Relaxed crystal structures

AcSbS (P4/nmm), relaxed in r2SCAN:
{"group": "P4/nmm", "origin": 2, "cell": {"a": 4.283, "c": 9.433}, "sites": [["Ac", "2c", 0.25, 0.25, 0.3049], ["Sb", "2a", 0.75, 0.25, 0], ["S", "2c", 0.25, 0.25, 0.6267]]}

BaSbCl (P4/nmm), relaxed in r2SCAN:
{"group": "P4/nmm", "origin": 2, "cell": {"a": 4.406, "c": 9.851}, "sites": [["Ba", "2c", 0.25, 0.25, 0.2869], ["Sb", "2a", 0.75, 0.25, 0], ["Cl", "2c", 0.25, 0.25, 0.6163]]}

ThSb2 (P4/nmm), relaxed in r2SCAN:
{"group": "P4/nmm", "origin": 2, "cell": {"a": 4.404, "c": 9.237}, "sites": [["Th", "2c", 0.25, 0.25, 0.2775], ["Sb", "2a", 0.75, 0.25, 0], ["Sb", "2c", 0.25, 0.25, 0.6327]]}

AcSbO (P4/nmm), no spin, relaxed in r2SCAN:
{"group": "P4/nmm", "origin": 2, "cell": {"a": 4.041, "c": 8.76}, "sites": [["Ac", "2c", 0.25, 0.25, 0.3325], ["Sb", "2a", 0.75, 0.25, 0], ["O", "2c", 0.25, 0.25, 0.602]]}

AcSbP (P4/nmm), relaxed in r2SCAN:
{"group": "P4/nmm", "origin": 2, "cell": {"a": 4.387, "c": 9.157}, "sites": [["Ac", "2c", 0.25, 0.25, 0.3181], ["Sb", "2a", 0.75, 0.25, 0], ["P", "2c", 0.25, 0.25, 0.6516]]}
